Relaxed point defects in SrBi2Te4 (Pnma)

Each is one defect in a periodic cell, named by the atoms that it adds and removes. Nearby atoms may have rearranged, and its site needn't be the most stable one. Unless it was free, the lattice is the bulk crystal's, which may come from another functional.

One Bi vacancy (Bi23Sr12Te48), relaxed in r2SCAN:
83
Lattice="0 -13.4268 0 -13.9398 -13.4268 0 0 -13.4268 -16.3081" pbc="T T T"
Te -5.192 -30.248 -15.618
Te -5.213 -25.744 -15.644
Te -5.196 -21.224 -15.642
Te -1.41 -25.728 -15.044
Te -1.375 -21.269 -15.043
Te -1.388 -16.788 -15.03
Bi -8.082 -30.248 -14.814
Bi -8.113 -25.715 -14.787
Bi -8.077 -21.257 -14.776
Bi -13.11 -36.919 -14.509
Bi -13.101 -32.443 -14.52
Bi -13.143 -27.973 -14.457
Te -11.146 -34.707 -13.522
Te -11.148 -30.186 -13.526
Sr -3.795 -27.975 -13.518
Te -11.146 -25.739 -13.51
Sr -3.847 -23.481 -13.506
Sr -3.667 -19.048 -13.51
Te -7.572 -27.983 -12.785
Te -7.521 -23.491 -12.798
Te -7.736 -19.028 -12.736
Te -0.783 -23.513 -11.736
Te -0.6 -19.067 -11.689
Te -0.784 -14.532 -11.731
Te -4.22 -16.82 -11.019
Sr -10.755 -32.424 -10.941
Sr -10.538 -27.935 -10.918
Te -4.194 -25.714 -10.93
Sr -10.503 -23.541 -10.934
Te -4.192 -21.263 -10.931
Bi -6.129 -19.034 -9.983
Bi -6.263 -14.379 -9.984
Bi -6.229 -23.574 -9.795
Bi -1.264 -16.832 -9.816
Bi -1.206 -21.32 -9.66
Bi -1.134 -12.242 -9.7
Te -8.371 -21.298 -9.408
Te -8.375 -16.792 -9.396
Te -8.319 -25.754 -9.171
Te -12.252 -30.137 -8.877
Te -12.146 -25.732 -8.861
Te -12.191 -21.278 -8.883
Te -1.837 -19.047 -7.476
Te -2.172 -14.576 -7.478
Te -1.703 -10.076 -7.397
Te -4.917 -14.461 -7.077
Te -5.51 -23.412 -6.862
Te -5.571 -19 -6.939
Bi -12.876 -18.972 -6.694
Bi -12.625 -23.432 -6.541
Bi -12.423 -27.962 -6.439
Bi -7.754 -21.461 -6.384
Bi -7.839 -17.034 -6.378
Te -9.814 -18.994 -5.452
Te -9.726 -23.487 -5.365
Te -9.716 -14.566 -5.382
Sr -3.298 -7.842 -5.334
Sr -3.198 -16.855 -5.231
Sr -3.265 -12.216 -5.224
Te -13.506 -30.195 -4.671
Te -13.267 -25.7 -4.59
Te -13.277 -21.186 -4.598
Te -6.458 -12.306 -3.686
Te -6.354 -21.256 -3.564
Te -6.272 -16.746 -3.625
Sr -10.207 -21.277 -2.867
Sr -10.385 -16.76 -2.879
Sr -10.098 -12.299 -2.932
Te -2.788 -14.512 -2.707
Te -2.775 -10.049 -2.714
Te -2.788 -5.622 -2.695
Bi -0.781 -7.842 -1.758
Bi -5.887 -14.439 -1.663
Bi -0.784 -12.315 -1.729
Bi -5.868 -10.147 -1.658
Bi -0.805 -3.332 -1.718
Bi -5.835 -18.977 -1.556
Te -12.523 -23.493 -1.216
Te -12.55 -19.007 -1.234
Te -12.557 -14.544 -1.211
Te -8.758 -18.983 -0.755
Te -8.77 -14.558 -0.748
Te -8.747 -10.082 -0.726
